Relaxed point defects in AgZn2AlTe4 (I-42m)

Each is one defect in a periodic cell, named by the atoms that it adds and removes. Nearby atoms may have rearranged, and its site needn't be the most stable one. Unless it was free, the lattice is the bulk crystal's, which may come from another functional.

One Te vacancy (Ag6Al6Te23Zn12, charge +2), relaxed in r2SCAN+rVV10:
47
Lattice="3.1 -9.3 -6.0692 3.1 9.3 -6.0692 9.3 -3.1 6.0692" pbc="T T T"
Zn 6.258 -3.168 -9.11
Te 4.766 -1.43 -7.738
Te 7.703 -4.744 -7.623
Te 10.926 -1.564 -7.596
Te 4.634 4.712 -7.599
Al 6.177 -6.231 -6.115
Ag 9.284 -3.166 -6.078
Ag 3.175 -3.032 -6.102
Al 5.811 -0.377 -5.672
Te 7.731 -7.602 -4.51
Te 4.789 -4.653 -4.542
Te 10.947 -4.683 -4.524
Te 7.747 -1.525 -4.49
Te 13.901 -1.504 -4.541
Te 10.906 1.414 -4.534
Te 4.647 1.529 -4.462
Te 7.623 4.69 -4.529
Te 4.701 7.694 -4.541
Zn 6.647 -9.633 -3.427
Zn 2.761 -5.742 -3.448
Zn 12.353 3.094 -3.065
Zn 9.302 6.14 -3.056
Zn 9.389 -6.171 -3.017
Zn 6.215 -3.074 -2.962
Zn 12.335 -3.026 -3.03
Zn 3.018 -0.021 -3.005
Zn 9.283 0.042 -2.983
Zn 6.241 3.07 -2.981
Te 7.844 -4.589 -1.591
Te 4.583 -1.584 -1.551
Te 1.561 1.603 -1.56
Te 10.799 4.579 -1.568
Te 10.841 -7.782 -1.548
Te 10.759 -1.593 -1.541
Te 7.807 1.597 -1.509
Al 9.329 -9.298 -0.057
Al 3.091 -3.097 -0.046
Al 9.293 -3.098 0.015
Ag 6.18 -0.002 0.031
Ag 12.342 -0.019 -0.002
Al 9.328 3.106 0.006
Ag 6.491 -5.921 0.291
Te 10.786 -4.62 1.539
Te 7.788 -1.624 1.561
Te 10.803 1.611 1.562
Zn 9.284 -0.001 3.01
Ag 9.291 -3.113 6.038

One Te vacancy (Ag6Al6Te23Zn12, charge -2), relaxed in r2SCAN+rVV10:
47
Lattice="3.1 -9.3 -6.0692 3.1 9.3 -6.0692 9.3 -3.1 6.0692" pbc="T T T"
Zn 6.213 -2.971 -9.072
Te 10.811 -1.313 -7.761
Te 4.872 4.56 -7.733
Te 7.784 -4.601 -7.649
Te 4.9 -1.307 -7.5
Ag 8.097 1.968 -6.817
Al 6.302 -6.088 -6.104
Ag 3.165 -2.979 -6.114
Ag 9.401 -2.962 -6.063
Al 12.385 -0.03 -6.088
Ag 3.198 3.147 -6.057
Ag 15.447 -3.13 -6.046
Al 6.142 6.148 -6.049
Al 6.507 0.286 -5.908
Te 10.786 1.518 -4.674
Te 7.759 4.55 -4.711
Te 7.747 -7.629 -4.559
Te 4.757 -4.652 -4.554
Te 10.97 -4.637 -4.477
Te 13.946 -1.425 -4.461
Te 4.771 7.769 -4.467
Te 7.695 -1.562 -4.374
Te 4.652 1.467 -4.385
Zn 5.617 -8.498 -3.105
Zn 3.786 -6.713 -3.085
Zn 9.369 -0.029 -3.051
Zn 12.392 2.924 -3.065
Zn 6.222 3.132 -3.074
Zn 9.155 6.174 -3.066
Zn 9.297 -6.113 -3.015
Zn 12.52 -3.07 -2.96
Zn 6.254 -3.191 -2.915
Zn 3.046 -0.004 -2.944
Te 7.843 1.618 -1.55
Te 10.79 4.57 -1.604
Te 10.816 -7.759 -1.534
Te 4.569 -1.642 -1.507
Te 10.817 -1.624 -1.48
Te 1.598 1.667 -1.482
Te 7.708 -4.777 -1.374
Al 9.267 -3.158 0.008
Ag 6.233 -0.024 -0.018
Al 9.316 3.128 0.018
Te 10.771 -4.616 1.6
Te 7.818 -1.626 1.589
Te 10.84 1.659 1.578
Zn 9.315 0.038 3.046

One Te vacancy (Ag6Al6Te23Zn12, charge +1, atomic moments summing to 0.5 μB), relaxed in r2SCAN+rVV10:
47
Lattice="3.1 -9.3 -6.0692 3.1 9.3 -6.0692 9.3 -3.1 6.0692" pbc="T T T"
Zn 6.193 -3.175 -9.127
Te 4.995 -1.23 -7.864
Te 7.682 -4.742 -7.652
Te 10.962 -1.524 -7.601
Te 4.669 4.702 -7.603
Al 6.178 -6.22 -6.111
Ag 9.279 -3.149 -6.126
Ag 15.468 -3.119 -6.054
Ag 3.396 -2.77 -6.11
Al 5.257 -0.945 -5.231
Te 10.924 -4.691 -4.564
Te 7.748 -1.495 -4.575
Te 13.857 -1.488 -4.553
Te 4.719 7.665 -4.563
Te 7.744 -7.597 -4.507
Te 4.8 -4.649 -4.534
Te 10.912 1.407 -4.506
Te 4.665 1.517 -4.531
Te 7.613 4.692 -4.503
Zn 6.648 -9.642 -3.448
Zn 2.791 -5.792 -3.438
Zn 12.373 3.088 -3.055
Zn 9.309 6.145 -3.055
Zn 9.411 -6.166 -2.996
Zn 12.341 -3.107 -3.026
Zn 6.32 -3.033 -3.007
Zn 9.247 -0.03 -3.006
Zn 3.034 0.104 -3.033
Zn 6.18 3.018 -3.011
Te 7.837 -4.606 -1.563
Te 4.582 -1.58 -1.607
Te 10.763 -1.632 -1.561
Te 10.801 4.575 -1.56
Te 10.927 -7.672 -1.475
Te 1.526 1.613 -1.521
Te 7.802 1.583 -1.539
Al 9.36 -9.23 -0.071
Al 3.137 -3.087 -0.065
Al 9.285 -3.09 0.022
Ag 6.161 -0.014 0.006
Ag 12.347 -0.043 -0.038
Al 9.31 3.084 -0.012
Ag 6.492 -5.92 0.339
Te 10.788 1.579 1.526
Te 10.781 -4.584 1.558
Te 7.786 -1.597 1.57
Zn 9.269 0.037 3.046

One Te vacancy (Ag6Al6Te23Zn12, charge -3, atomic moments summing to 0.5 μB), loosely relaxed in r2SCAN+rVV10:
47
Lattice="3.1 -9.3 -6.0692 3.1 9.3 -6.0692 9.3 -3.1 6.0692" pbc="T T T"
Zn 6.204 -2.905 -9.103
Zn 7.075 1.891 -8.785
Te 10.847 -1.39 -7.779
Te 7.707 -4.585 -7.651
Te 4.753 4.679 -7.729
Te 4.835 -1.308 -7.504
Ag 8.567 1.776 -6.63
Al 6.251 -6.082 -6.055
Ag 9.302 -2.928 -6.059
Al 12.379 -0.07 -6.07
Al 6.433 0.509 -6.11
Ag 3.108 3.226 -6.082
Al 6.062 6.195 -6.068
Ag 3.271 -3.105 -6.013
Ag 15.416 -3.073 -6.007
Te 10.773 1.54 -4.689
Te 7.706 4.581 -4.737
Te 7.85 -7.614 -4.649
Te 10.926 -4.589 -4.501
Te 7.581 -1.444 -4.479
Te 4.786 7.832 -4.463
Te 4.69 -4.867 -4.37
Te 13.975 -1.341 -4.393
Te 4.59 1.535 -4.441
Zn 9.32 -0.032 -3.11
Zn 6.165 3.167 -3.097
Zn 9.151 6.147 -3.13
Zn 9.299 -6.106 -3.022
Zn 6.218 -3.175 -3.035
Zn 12.525 -3.034 -3.024
Zn 3.043 0.012 -2.977
Zn 12.342 3.025 -3.03
Zn 6.121 -8.717 -2.862
Te 7.837 1.656 -1.608
Te 10.745 4.638 -1.579
Te 10.794 -7.754 -1.506
Te 4.548 -1.638 -1.546
Te 10.795 -1.588 -1.534
Te 1.589 1.667 -1.489
Te 7.707 -4.714 -1.43
Ag 6.273 -0.058 -0.096
Al 9.285 -3.138 -0.036
Al 9.266 3.159 0.006
Te 10.78 -4.613 1.554
Te 7.826 -1.629 1.564
Te 10.771 1.707 1.598
Zn 9.281 0.044 3.071

One Al vacancy (Ag6Al5Te24Zn12, charge -3), relaxed in r2SCAN+rVV10:
47
Lattice="3.1 -9.3 -6.0692 3.1 9.3 -6.0692 9.3 -3.1 6.0692" pbc="T T T"
Ag 6.178 -0.007 -12.088
Zn 6.056 -3.015 -9.029
Te 7.673 -4.66 -7.626
Te 10.884 -1.474 -7.645
Te 4.735 4.674 -7.626
Te 4.833 -1.361 -7.521
Te 7.572 1.373 -7.531
Ag 9.228 3.016 -6.16
Al 6.194 -6.141 -6.069
Al 12.391 -0.019 -6.055
Ag 9.229 -3.021 -5.985
Ag 3.188 3.038 -5.967
Te 7.698 -7.682 -4.553
Te 10.906 -4.702 -4.551
Te 7.581 -1.375 -4.607
Te 4.823 1.362 -4.608
Te 4.722 -4.649 -4.519
Te 13.875 -1.47 -4.47
Te 10.892 1.472 -4.506
Te 7.666 4.67 -4.515
Te 4.723 7.677 -4.49
Zn 9.294 -6.181 -3.058
Zn 6.351 -3.026 -3.098
Zn 9.253 -0.185 -3.098
Zn 3.177 0.146 -3.086
Zn 6.018 3.029 -3.087
Zn 6.112 -9.153 -2.983
Zn 3.275 -6.26 -2.986
Zn 12.47 -3.245 -2.958
Zn 12.419 3.066 -3.031
Zn 9.255 6.187 -3.046
Te 4.582 -1.626 -1.578
Te 7.82 1.605 -1.625
Te 10.779 -7.801 -1.547
Te 7.812 -4.614 -1.522
Te 10.839 -1.627 -1.533
Te 1.589 1.616 -1.521
Te 10.783 4.583 -1.548
Ag 12.46 -6.12 -0.121
Ag 6.216 -0.004 -0.056
Al 3.103 -3.093 0
Al 9.348 -3.124 -0.001
Al 9.264 3.06 -0.017
Te 7.815 -1.627 1.545
Te 10.789 1.599 1.533
Te 10.824 -4.593 1.587
Zn 9.301 0.007 3.038

One Al vacancy (Ag6Al5Te24Zn12, charge -2, atomic moments summing to 0.7 μB), relaxed in r2SCAN+rVV10:
47
Lattice="3.1 -9.3 -6.0692 3.1 9.3 -6.0692 9.3 -3.1 6.0692" pbc="T T T"
Ag 6.185 0 -12.094
Zn 6.054 -3.005 -9.049
Te 7.666 -4.664 -7.644
Te 10.873 -1.458 -7.648
Te 4.737 4.659 -7.628
Te 4.82 -1.366 -7.527
Te 7.575 1.368 -7.531
Ag 3.158 -3.024 -6.185
Ag 9.238 3.019 -6.178
Al 6.197 -6.148 -6.073
Al 12.399 -0.015 -6.067
Al 6.185 6.195 -6.056
Ag 9.208 -2.999 -6.02
Ag 3.204 3.01 -5.991
Te 7.704 -7.677 -4.559
Te 10.885 -4.684 -4.559
Te 7.552 -1.329 -4.56
Te 4.87 1.309 -4.569
Te 4.72 -4.652 -4.526
Te 13.879 -1.469 -4.479
Te 10.894 1.484 -4.518
Te 7.674 4.662 -4.523
Te 4.719 7.683 -4.489
Zn 9.294 -6.185 -3.06
Zn 6.292 -3.029 -3.069
Zn 9.275 -0.111 -3.061
Zn 3.165 0.094 -3.057
Zn 6.081 3.037 -3.066
Zn 6.116 -9.137 -3
Zn 3.275 -6.268 -2.996
Zn 12.476 -3.243 -2.984
Zn 12.416 3.067 -3.032
Zn 9.241 6.179 -3.036
Te 10.785 -7.795 -1.555
Te 4.577 -1.628 -1.551
Te 7.823 1.603 -1.59
Te 10.791 4.589 -1.552
Te 7.807 -4.604 -1.542
Te 10.84 -1.641 -1.54
Te 1.597 1.614 -1.536
Al 9.332 -3.124 0.004
Ag 6.217 -0.011 -0.037
Al 9.284 3.079 -0.017
Te 10.802 1.579 1.532
Te 10.821 -4.601 1.578
Te 7.802 -1.637 1.553
Zn 9.288 -0.004 3.034

One interstitial Te atom (Ag6Al6Te25Zn12, charge -2), loosely relaxed in r2SCAN+rVV10:
49
Lattice="3.1 -9.3 -6.0692 3.1 9.3 -6.0692 9.3 -3.1 6.0692" pbc="T T T"
Zn 6.161 3.091 -9.076
Zn 9.31 0.035 -9.02
Zn 6.402 -2.982 -8.762
Te 4.676 4.789 -7.682
Te 7.684 1.544 -7.552
Te 10.862 -1.514 -7.521
Te 4.845 -1.527 -7.37
Te 7.756 -4.612 -7.342
Al 6.178 -6.199 -5.99
Al 12.381 -0.031 -5.982
Al 6.195 0.137 -5.917
Ag 9.466 -3.108 -5.754
Te 4.476 1.647 -4.672
Te 11.04 -5.048 -4.62
Te 13.991 -1.564 -4.575
Te 4.678 -4.689 -4.463
Te 10.869 1.464 -4.468
Te 7.632 4.786 -4.531
Te 7.686 -7.643 -4.396
Te 7.675 -1.433 -4.435
Te 4.73 7.736 -4.435
Zn 12.855 -3.661 -3.3
Zn 5.806 3.393 -3.226
Zn 3.056 0.071 -3.075
Zn 6.179 -3.071 -2.978
Zn 9.3 -6.098 -2.919
Zn 8.968 0.272 -2.95
Zn 9.286 6.171 -2.918
Te 10.945 -2.386 -2.264
Te 7.234 1.871 -1.794
Te 4.545 -1.53 -1.561
Te 10.745 -7.799 -1.456
Te 7.789 -4.478 -1.456
Te 1.603 1.607 -1.496
Te 10.647 4.401 -1.484
Ag 12.596 -0.598 -0.912
Te 9.942 0.114 -0.582
Al 9.399 -2.731 -0.148
Al 9.236 2.566 -0.054
Ag 12.392 6.026 -0.109
Al 3.064 -3.034 -0.012
Ag 12.301 -6.151 0.106
Ag 6.225 -6.146 0.053
Ag 6.181 0.046 0.057
Te 10.686 -4.429 1.519
Te 7.746 -1.59 1.703
Te 11.033 1.839 1.96
Zn 9.229 -6.102 2.977
Zn 9.379 0.138 3.072

One interstitial Te atom (Ag6Al6Te25Zn12, charge -1, atomic moments summing to 0.6 μB), loosely relaxed in r2SCAN+rVV10:
49
Lattice="3.1 -9.3 -6.0692 3.1 9.3 -6.0692 9.3 -3.1 6.0692" pbc="T T T"
Zn 6.192 3.128 -9.072
Zn 9.306 0.035 -9.038
Zn 6.316 -2.969 -8.842
Te 4.666 4.755 -7.653
Te 7.68 1.533 -7.573
Te 10.841 -1.513 -7.529
Te 7.692 -4.578 -7.387
Te 4.805 -1.514 -7.396
Al 6.174 -6.191 -5.991
Al 12.357 -0.013 -6.015
Ag 9.3 3.133 -6.029
Al 6.219 0.105 -5.942
Ag 9.435 -3.138 -5.796
Te 11.09 -4.949 -4.577
Te 14.024 -1.49 -4.611
Te 4.56 1.601 -4.591
Te 4.69 -4.664 -4.464
Te 10.874 1.485 -4.475
Te 7.639 4.767 -4.528
Te 7.69 -7.63 -4.406
Te 7.687 -1.444 -4.442
Te 4.718 7.731 -4.446
Zn 12.935 -3.493 -3.31
Zn 5.853 3.413 -3.164
Zn 6.181 -3.058 -2.968
Zn 3.068 0.045 -3.042
Zn 8.911 0.36 -3.037
Zn 9.313 -6.083 -2.948
Zn 9.247 6.177 -2.924
Te 10.87 -2.425 -2.22
Te 7.287 1.902 -1.663
Te 10.737 -7.785 -1.478
Te 7.768 -4.509 -1.466
Te 4.55 -1.549 -1.534
Te 1.612 1.617 -1.509
Te 10.682 4.442 -1.508
Ag 12.601 -0.63 -0.782
Te 9.937 -0.029 -0.705
Al 9.338 -2.836 -0.076
Ag 12.413 6.05 -0.109
Al 3.057 -3.053 0.001
Al 9.335 2.653 -0.039
Ag 12.302 -6.169 0.095
Ag 6.17 0.02 0.087
Te 10.714 -4.459 1.545
Te 7.733 -1.606 1.713
Te 11.005 1.74 1.884
Zn 9.259 -6.126 2.993
Zn 9.33 0.099 3.088

One interstitial Te atom (Ag6Al6Te25Zn12, charge -3, atomic moments summing to 0.5 μB), loosely relaxed in r2SCAN+rVV10:
49
Lattice="3.1 -9.3 -6.0692 3.1 9.3 -6.0692 9.3 -3.1 6.0692" pbc="T T T"
Zn 6.178 3.119 -9.074
Zn 9.28 0.018 -8.988
Zn 6.366 -3 -8.7
Te 4.667 4.721 -7.609
Te 10.821 -1.512 -7.453
Te 7.677 1.564 -7.536
Te 4.776 -1.475 -7.404
Te 7.793 -4.592 -7.299
Al 6.166 6.241 -6.059
Al 6.187 -6.199 -6
Al 12.371 -0.025 -5.947
Al 6.132 0.171 -5.933
Ag 9.495 -3.094 -5.622
Te 4.433 1.661 -4.653
Te 11.069 -5.12 -4.626
Te 14.084 -1.535 -4.636
Te 4.688 -4.676 -4.482
Te 7.596 -1.401 -4.453
Te 10.864 1.496 -4.459
Te 7.649 4.787 -4.503
Te 7.653 -7.672 -4.395
Te 4.717 7.695 -4.401
Zn 12.851 -3.587 -3.377
Zn 5.818 3.391 -3.203
Zn 3.038 0.014 -3.083
Zn 6.191 -3.093 -2.975
Zn 9.298 -6.14 -2.938
Zn 9.021 0.215 -2.946
Zn 9.275 6.236 -2.885
Te 10.901 -2.25 -2.564
Te 7.246 1.84 -1.807
Te 4.54 -1.558 -1.553
Te 7.847 -4.469 -1.487
Te 1.627 1.609 -1.516
Te 10.661 4.438 -1.504
Te 10.731 -7.8 -1.43
Ag 12.554 -0.718 -0.946
Te 9.947 0.143 -0.544
Al 9.503 -2.651 -0.22
Al 9.285 2.577 -0.1
Ag 12.462 5.994 -0.137
Ag 6.26 -6.103 0.031
Ag 12.285 -6.133 0.122
Ag 6.179 0.04 0.057
Te 10.654 -4.456 1.534
Te 7.706 -1.587 1.723
Te 11.028 1.799 2.016
Zn 9.277 -6.136 3.018
Zn 9.314 0.104 3.067

One interstitial Al atom (Ag6Al7Te24Zn12, charge +3), relaxed in r2SCAN+rVV10:
49
Lattice="3.1 -9.3 -6.0692 3.1 9.3 -6.0692 9.3 -3.1 6.0692" pbc="T T T"
Zn 6.193 3.162 -9.031
Zn 6.463 -2.892 -8.883
Te 7.707 -4.718 -7.555
Te 4.669 -1.528 -7.588
Te 10.848 -1.403 -7.624
Te 7.682 1.508 -7.645
Te 4.655 4.705 -7.549
Ag 9.266 -3.001 -6.084
Al 12.389 0.018 -6.06
Al 6.172 0.054 -6.111
Ag 9.288 3.058 -6.086
Al 6.188 6.22 -6.053
Al 6.197 -6.212 -6.001
Ag 3.118 -3.169 -6.02
Te 7.783 -7.713 -4.565
Te 4.565 1.48 -4.594
Te 4.727 -4.716 -4.46
Te 10.83 -4.608 -4.496
Te 7.588 -1.479 -4.536
Te 13.921 -1.401 -4.501
Te 10.931 1.534 -4.521
Te 7.675 4.664 -4.54
Te 4.713 7.756 -4.543
Zn 9.283 -0.005 -3.276
Zn 5.894 3.242 -3.278
Zn 12.63 -3.208 -3.228
Zn 6.203 -9.214 -3.096
Zn 9.279 -6.205 -3.028
Zn 6.178 -3.095 -2.992
Zn 3.124 -0.038 -2.978
Zn 12.41 3.086 -2.998
Zn 9.024 6.076 -2.829
Te 7.773 -4.632 -1.558
Te 10.668 -1.652 -1.597
Te 7.893 1.68 -1.618
Te 10.825 4.673 -1.56
Te 10.762 -7.767 -1.515
Te 4.64 -1.589 -1.484
Te 1.657 1.592 -1.516
Ag 12.375 -12.324 0.026
Al 9.315 -3.294 0.033
Ag 6.398 -0.015 -0.009
Al 9.278 0.019 0.002
Ag 12.177 0.051 -0.011
Al 9.269 3.305 0.006
Te 10.849 -4.653 1.613
Te 7.91 -1.67 1.624
Te 10.651 1.691 1.625
Zn 9.285 -0.01 3.279

Te in place of one Ag atom (Ag5Al6Te25Zn12, charge +3), loosely relaxed in r2SCAN+rVV10:
48
Lattice="3.1 -9.3 -6.0692 3.1 9.3 -6.0692 9.3 -3.1 6.0692" pbc="T T T"
Te 6.199 0.002 -12.134
Zn 6.081 -3.164 -9.035
Te 7.653 -4.75 -7.639
Te 4.703 -1.479 -7.628
Te 10.868 -1.522 -7.629
Te 7.682 1.487 -7.612
Te 4.702 4.674 -7.608
Ag 3.114 -3.078 -6.075
Ag 9.247 -3.122 -6.096
Al 6.202 -0.012 -6.053
Ag 3.105 3.058 -6.078
Al 6.247 -6.142 -5.93
Te 7.736 -7.707 -4.503
Te 4.697 -4.656 -4.494
Te 10.853 -4.7 -4.529
Te 7.698 -1.505 -4.531
Te 4.71 1.489 -4.521
Te 10.91 1.482 -4.502
Te 7.687 4.691 -4.503
Te 13.725 -1.352 -4.435
Te 4.847 7.519 -4.415
Zn 3.181 -0.097 -3.096
Zn 9.297 -0.047 -3.055
Zn 6.246 -9.217 -2.983
Zn 3.182 -6.152 -2.989
Zn 9.271 -6.17 -3.005
Zn 12.309 -3.193 -2.974
Zn 6.239 -3.087 -3.027
Zn 6.183 3.078 -3.037
Te 10.8 -7.752 -1.551
Te 10.791 -1.604 -1.552
Te 7.846 1.624 -1.604
Te 1.731 1.724 -1.641
Te 10.688 4.477 -1.645
Te 7.792 -4.593 -1.532
Te 4.654 -1.583 -1.546
Al 9.225 -9.22 -0.117
Al 3.195 -3.16 -0.099
Ag 6.203 -6.21 -0.006
Al 9.308 -3.107 -0.013
Ag 6.251 0.039 -0.017
Al 9.226 3.034 0.102
Te 10.803 -4.587 1.546
Te 7.821 -1.604 1.534
Te 10.799 1.557 1.545
Zn 6.143 -3.003 2.944
Zn 9.413 -6.262 2.96
Zn 9.19 0.054 2.997

Te in place of one Ag atom (Ag5Al6Te25Zn12, charge +1), loosely relaxed in r2SCAN+rVV10:
48
Lattice="3.1 -9.3 -6.0692 3.1 9.3 -6.0692 9.3 -3.1 6.0692" pbc="T T T"
Zn 6.087 -3.201 -9.083
Te 4.692 -1.498 -7.661
Te 7.669 1.478 -7.655
Te 7.73 -4.679 -7.637
Te 10.951 -1.511 -7.634
Te 4.652 4.723 -7.608
Ag 9.319 -3.064 -6.092
Al 6.196 -0.014 -6.095
Ag 9.28 3.076 -6.109
Al 6.261 -6.145 -6.036
Te 3.668 -8.742 -5.565
Te 10.878 -4.741 -4.577
Te 7.678 -1.51 -4.551
Te 7.715 -7.703 -4.531
Te 4.705 -4.688 -4.53
Te 4.684 1.456 -4.548
Te 10.857 1.499 -4.519
Te 7.69 4.646 -4.52
Te 13.701 -1.301 -4.356
Te 4.893 7.5 -4.357
Zn 9.292 -6.185 -3.057
Zn 6.223 -3.111 -3.055
Zn 3.138 -0.158 -3.146
Zn 9.259 -0.023 -3.065
Zn 6.173 3.055 -3.05
Zn 6.281 -9.257 -2.978
Zn 3.125 -6.105 -2.974
Zn 12.298 -3.198 -3.026
Zn 12.292 3.11 -2.999
Zn 9.305 6.087 -3.008
Te 1.791 1.772 -1.761
Te 10.788 -7.778 -1.56
Te 7.793 -4.616 -1.573
Te 4.606 -1.638 -1.563
Te 10.756 -1.632 -1.573
Te 7.755 1.547 -1.577
Te 10.792 4.597 -1.474
Al 9.236 -9.23 -0.058
Al 3.151 -3.183 -0.058
Al 9.262 3.066 -0.077
Ag 12.404 -6.183 -0.014
Al 9.283 -3.126 -0.014
Ag 6.192 -0.046 0.007
Ag 12.372 -0.043 -0.026
Te 10.733 -4.654 1.542
Te 7.76 -1.684 1.548
Te 10.738 1.562 1.505
Zn 9.148 0.026 2.939

Te in place of one Ag atom (Ag5Al6Te25Zn12, charge +2, atomic moments summing to 0.6 μB), loosely relaxed in r2SCAN+rVV10:
48
Lattice="3.1 -9.3 -6.0692 3.1 9.3 -6.0692 9.3 -3.1 6.0692" pbc="T T T"
Zn 6.086 -3.194 -9.053
Te 4.696 -1.488 -7.655
Te 7.67 1.469 -7.674
Te 7.706 -4.714 -7.64
Te 10.9 -1.503 -7.623
Te 4.693 4.687 -7.602
Ag 3.109 -3.078 -6.084
Ag 9.281 -3.088 -6.092
Al 6.205 -0.013 -6.088
Ag 9.273 3.068 -6.116
Al 6.254 -6.141 -6.011
Te 3.445 -8.957 -5.739
Te 10.853 -4.725 -4.55
Te 7.702 -7.71 -4.529
Te 4.692 -4.69 -4.528
Te 7.688 -1.502 -4.54
Te 4.713 1.478 -4.538
Te 10.863 1.527 -4.489
Te 7.726 4.655 -4.49
Te 13.649 -1.315 -4.397
Te 4.882 7.452 -4.401
Zn 6.227 -3.11 -3.056
Zn 3.185 -0.135 -3.139
Zn 9.279 -0.032 -3.052
Zn 6.249 -9.274 -3.014
Zn 9.264 -6.186 -3.036
Zn 3.119 -6.148 -3.012
Zn 12.28 -3.201 -2.995
Zn 6.194 3.062 -3.038
Zn 12.418 3.085 -3.025
Zn 9.288 6.201 -3.026
Te 1.757 1.744 -1.731
Te 10.784 -7.761 -1.557
Te 7.785 -4.606 -1.557
Te 4.642 -1.616 -1.56
Te 10.765 -1.619 -1.552
Te 7.82 1.598 -1.576
Te 10.782 4.572 -1.526
Al 9.197 -9.191 -0.079
Al 3.212 -3.201 -0.077
Al 9.286 -3.119 -0.009
Ag 6.225 0.009 -0.011
Ag 12.389 -0.045 -0.014
Al 9.264 3.074 0.027
Te 10.77 -4.62 1.546
Te 7.775 -1.647 1.541
Te 10.767 1.556 1.53
Zn 9.146 0.044 2.956

Ag in place of one Te atom (Ag7Al6Te23Zn12, charge -1), relaxed in r2SCAN+rVV10:
48
Lattice="3.1 -9.3 -6.0692 3.1 9.3 -6.0692 9.3 -3.1 6.0692" pbc="T T T"
Zn 6.196 -2.964 -9.088
Te 10.708 -1.294 -7.87
Ag 7.162 1.036 -7.878
Te 4.855 4.463 -7.824
Te 7.769 -4.557 -7.648
Te 4.975 -1.208 -7.538
Al 6.278 -6.086 -6.178
Al 6.121 6.046 -6.159
Ag 9.414 -2.941 -6.079
Ag 3.207 3.145 -6.052
Ag 8.403 2.12 -5.774
Al 6.529 0.268 -5.59
Te 7.789 -7.579 -4.662
Te 4.776 -4.585 -4.665
Te 13.797 -1.466 -4.66
Te 4.699 7.656 -4.662
Te 10.842 1.449 -4.568
Te 7.701 4.608 -4.623
Te 10.952 -4.633 -4.491
Te 7.741 -1.641 -4.276
Te 4.609 1.488 -4.303
Zn 3.507 -6.512 -3.475
Zn 5.868 -8.834 -3.424
Zn 9.163 6.226 -3.077
Zn 9.279 -6.091 -3.011
Zn 12.493 -3.064 -2.982
Zn 12.425 2.961 -3.046
Zn 6.197 3.141 -2.999
Zn 6.227 -3.25 -2.87
Zn 9.392 -0.08 -2.945
Zn 3.005 -0.041 -2.92
Te 10.741 4.556 -1.659
Te 10.801 -7.746 -1.577
Te 4.55 -1.683 -1.526
Te 7.842 1.602 -1.542
Te 1.564 1.666 -1.508
Te 10.838 -1.669 -1.421
Te 7.67 -4.828 -1.34
Al 9.192 -9.302 -0.154
Ag 12.476 -6.009 -0.152
Ag 6.228 -0.069 -0.058
Ag 12.304 6.159 -0.067
Al 9.241 -3.196 0.013
Al 9.31 3.125 0.015
Te 10.785 -4.639 1.578
Te 7.81 -1.628 1.569
Te 10.842 1.657 1.564
Zn 9.298 0.044 3.007

Ag in place of one Te atom (Ag7Al6Te23Zn12, charge -3), relaxed in r2SCAN+rVV10:
48
Lattice="3.1 -9.3 -6.0692 3.1 9.3 -6.0692 9.3 -3.1 6.0692" pbc="T T T"
Zn 6.185 -2.978 -9.16
Ag 7.348 0.611 -8.389
Te 10.795 -1.558 -7.956
Te 7.706 -4.62 -7.695
Te 4.81 4.587 -7.691
Te 4.856 -1.298 -7.578
Al 12.091 -0.015 -6.284
Ag 8.353 2.016 -6.237
Al 6.233 -6.1 -6.12
Ag 9.335 -2.985 -6.101
Ag 15.387 -3.09 -6.029
Ag 3.157 3.144 -6.028
Al 6.073 6.165 -6.012
Al 6.542 0.249 -5.904
Te 7.701 4.475 -4.752
Te 7.771 -7.586 -4.663
Te 13.756 -1.29 -4.692
Te 4.716 -4.621 -4.599
Te 10.751 1.527 -4.564
Te 10.982 -4.596 -4.523
Te 4.717 7.811 -4.473
Te 4.633 1.417 -4.428
Te 7.676 -1.615 -4.343
Zn 3.412 -6.49 -3.095
Zn 9.29 -6.066 -3.118
Zn 12.561 -2.976 -3.081
Zn 6.159 3.092 -3.076
Zn 9.224 5.991 -3.119
Zn 9.342 -0.057 -3.008
Zn 3.026 -0.03 -2.962
Zn 12.401 2.922 -3.022
Zn 6.221 -3.24 -2.906
Zn 6.813 -7.998 -2.09
Te 10.697 -7.755 -1.589
Te 7.8 1.593 -1.554
Te 10.808 4.524 -1.576
Te 4.526 -1.677 -1.511
Te 10.851 -1.624 -1.505
Te 1.559 1.645 -1.509
Te 7.753 -4.758 -1.378
Ag 12.421 -6.099 -0.134
Al 9.307 -3.143 -0.026
Ag 6.209 -0.083 -0.036
Al 9.277 3.103 0.005
Te 10.763 -4.64 1.577
Te 7.8 -1.684 1.562
Te 10.757 1.615 1.581
Zn 9.223 0.007 3.062

Ag in place of one Te atom (Ag7Al6Te23Zn12, charge -2, atomic moments summing to 0.6 μB), relaxed in r2SCAN+rVV10:
48
Lattice="3.1 -9.3 -6.0692 3.1 9.3 -6.0692 9.3 -3.1 6.0692" pbc="T T T"
Zn 6.169 -3.004 -9.139
Ag 7.171 0.637 -8.405
Te 10.826 -1.443 -7.855
Te 7.706 -4.621 -7.668
Te 4.726 4.644 -7.692
Te 4.857 -1.333 -7.53
Ag 8.36 2.031 -6.383
Al 12.291 -0.075 -6.174
Al 6.252 -6.132 -6.108
Ag 3.146 -3.06 -6.147
Ag 9.335 -2.975 -6.101
Ag 15.44 -3.161 -6.008
Ag 3.131 3.127 -6.034
Al 6.091 6.174 -6.019
Al 6.499 0.319 -5.858
Te 7.869 -7.598 -4.699
Te 10.742 1.49 -4.69
Te 7.695 4.493 -4.747
Te 4.756 -4.658 -4.547
Te 10.97 -4.604 -4.532
Te 13.87 -1.389 -4.545
Te 7.667 -1.586 -4.38
Te 4.588 1.444 -4.39
Te 4.758 7.774 -4.418
Zn 9.317 -6.072 -3.082
Zn 9.343 -0.056 -3.06
Zn 12.321 2.984 -3.121
Zn 6.15 3.105 -3.069
Zn 9.193 6.073 -3.13
Zn 3.345 -6.304 -2.979
Zn 12.518 -3.066 -3.009
Zn 6.257 -3.208 -2.904
Zn 3.006 -0.037 -2.936
Zn 6.606 -8.087 -2.383
Te 10.746 -7.779 -1.572
Te 7.828 1.604 -1.595
Te 10.78 4.558 -1.596
Te 4.533 -1.679 -1.516
Te 10.831 -1.619 -1.526
Te 1.552 1.631 -1.481
Te 7.75 -4.764 -1.384
Ag 6.28 -0.115 -0.093
Al 9.307 -3.148 -0.034
Al 9.28 3.104 -0.007
Te 10.778 -4.64 1.56
Te 7.819 -1.681 1.563
Te 10.762 1.622 1.571
Zn 9.258 0 3.049
